Relaxed structures: Pnma Ir2Si(001) on Im-3m W(110)

2 cells of Ir2Si(001) on 6 of W(110), with [100] along [1-1-1]; the film is strained by +3.9% and −2.7% in the plane and −0.5% along its normal. The learned potential PET-MAD placed the film on the substrate, for up to three pairs of terminations. DFT then relaxed up to 6 Å on each side of the interface, with the rest of the substrate held and the rest of the film rigid, and the same atoms of each slab alone.

The interface (32 Ir, 16 Si and 36 W atoms), relaxed in r2SCAN+rVV10:
84
Lattice="-5.4713 0 0 0 -7.7376 0 0 0 40.32" pbc="T T F"
W -4.559 -6.445 6.722
W -1.823 -6.445 6.722
W -5.47 -3.866 6.722
W -2.735 -3.866 6.722
W -3.647 -1.287 6.722
W -0.911 -1.287 6.722
W -5.47 -7.736 8.873
W -2.734 -7.736 8.873
W -3.646 -5.157 8.873
W -0.911 -5.157 8.873
W -4.558 -2.578 8.873
W -1.823 -2.578 8.873
W -4.559 -6.448 11.101
W -1.824 -6.448 11.101
W -2.736 -3.869 11.101
W 0 -3.869 11.101
W -3.647 -1.29 11.101
W -0.912 -1.29 11.101
W -2.738 -7.733 13.336
W -0.001 -7.736 13.335
W -3.646 -5.153 13.323
W -0.908 -5.153 13.332
W -4.564 -2.571 13.332
W -1.827 -2.568 13.341
W -1.813 -6.436 15.546
W -2.719 -3.849 15.547
W -4.571 -6.439 15.569
W -5.464 -3.869 15.567
W -3.663 -1.263 15.587
W -0.914 -1.285 15.593
W -2.737 -7.702 17.734
W -3.525 -5.135 17.722
W -0.027 -7.676 17.83
W -4.613 -2.639 17.8
W -1.898 -2.55 17.788
W -0.858 -5.122 17.869
Ir -4.053 -1.127 19.767
Ir -4.396 -4.956 19.977
Si -1.72 -1.015 19.951
Si -2.043 -5.068 20.109
Ir -0.676 -3.083 20.154
Ir -0.404 -6.956 20.555
Ir -3.021 -6.904 21.467
Ir -3.038 -3.083 21.484
Si -4.366 -1.15 22.185
Si -4.247 -4.975 22.386
Ir -1.204 -4.991 22.416
Ir -1.274 -1.135 22.371
Ir -4.977 -6.95 23.535
Ir -4.991 -3.04 23.566
Si -1.93 -6.928 23.745
Si -1.943 -3.064 23.744
Ir -3.245 -1.129 24.49
Ir -3.253 -4.994 24.551
Ir -0.529 -4.994 25.264
Ir -0.529 -1.125 25.264
Si -4.686 -6.937 25.993
Si -4.686 -3.068 25.993
Ir -2.245 -6.931 26.242
Ir -2.245 -3.062 26.242
Ir -4.007 -5 27.331
Ir -4.007 -1.131 27.331
Si -1.564 -4.994 27.575
Si -1.564 -1.125 27.575
Ir -0.254 -6.938 28.308
Ir -0.254 -3.07 28.308
Ir -2.967 -6.935 29.029
Ir -2.967 -3.067 29.029
Si -4.292 -5.001 29.772
Si -4.292 -1.132 29.772
Ir -1.273 -5.001 30.054
Ir -1.273 -1.132 30.054
Ir -4.949 -6.937 31.05
Ir -4.949 -3.068 31.05
Si -1.94 -6.934 31.329
Si -1.94 -3.066 31.329
Ir -3.292 -5.001 32.123
Ir -3.292 -1.132 32.123
Ir -0.428 -5.003 32.89
Ir -0.428 -1.134 32.89
Si -4.507 -6.934 33.449
Si -4.507 -3.065 33.449
Ir -2.089 -6.938 33.644
Ir -2.089 -3.069 33.644

The strained slab of Pnma Ir2Si(001) alone (32 Ir and 16 Si atoms), relaxed in r2SCAN+rVV10:
48
Lattice="-5.4713 0 0 0 -7.7376 0 0 0 26.88" pbc="T T F"
Ir -4.112 -4.938 6.552
Ir -4.112 -1.069 6.552
Si -1.696 -4.937 6.723
Si -1.696 -1.069 6.723
Ir -0.377 -6.872 7.296
Ir -0.377 -3.003 7.296
Ir -2.998 -6.872 8.11
Ir -2.998 -3.003 8.11
Si -4.331 -4.937 8.869
Si -4.331 -1.068 8.869
Ir -1.298 -4.938 9.139
Ir -1.298 -1.069 9.139
Ir -4.986 -6.872 10.18
Ir -4.986 -3.003 10.18
Si -1.958 -6.872 10.438
Si -1.958 -3.003 10.438
Ir -3.29 -4.938 11.173
Ir -3.29 -1.069 11.173
Ir -0.543 -4.936 11.919
Ir -0.543 -1.067 11.919
Si -4.7 -6.878 12.648
Si -4.7 -3.009 12.648
Ir -2.259 -6.872 12.898
Ir -2.259 -3.003 12.898
Ir -4.02 -4.942 13.987
Ir -4.02 -1.073 13.987
Si -1.578 -4.936 14.231
Si -1.578 -1.067 14.231
Ir -0.268 -6.88 14.964
Ir -0.268 -3.011 14.964
Ir -2.981 -6.877 15.685
Ir -2.981 -3.008 15.685
Si -4.305 -4.942 16.427
Si -4.305 -1.073 16.427
Ir -1.286 -4.943 16.709
Ir -1.286 -1.074 16.709
Ir -4.963 -6.878 17.705
Ir -4.963 -3.009 17.705
Si -1.954 -6.876 17.984
Si -1.954 -3.007 17.984
Ir -3.306 -4.943 18.778
Ir -3.306 -1.074 18.778
Ir -0.441 -4.944 19.546
Ir -0.441 -1.075 19.546
Si -4.521 -6.875 20.105
Si -4.521 -3.006 20.105
Ir -2.103 -6.879 20.3
Ir -2.103 -3.011 20.3
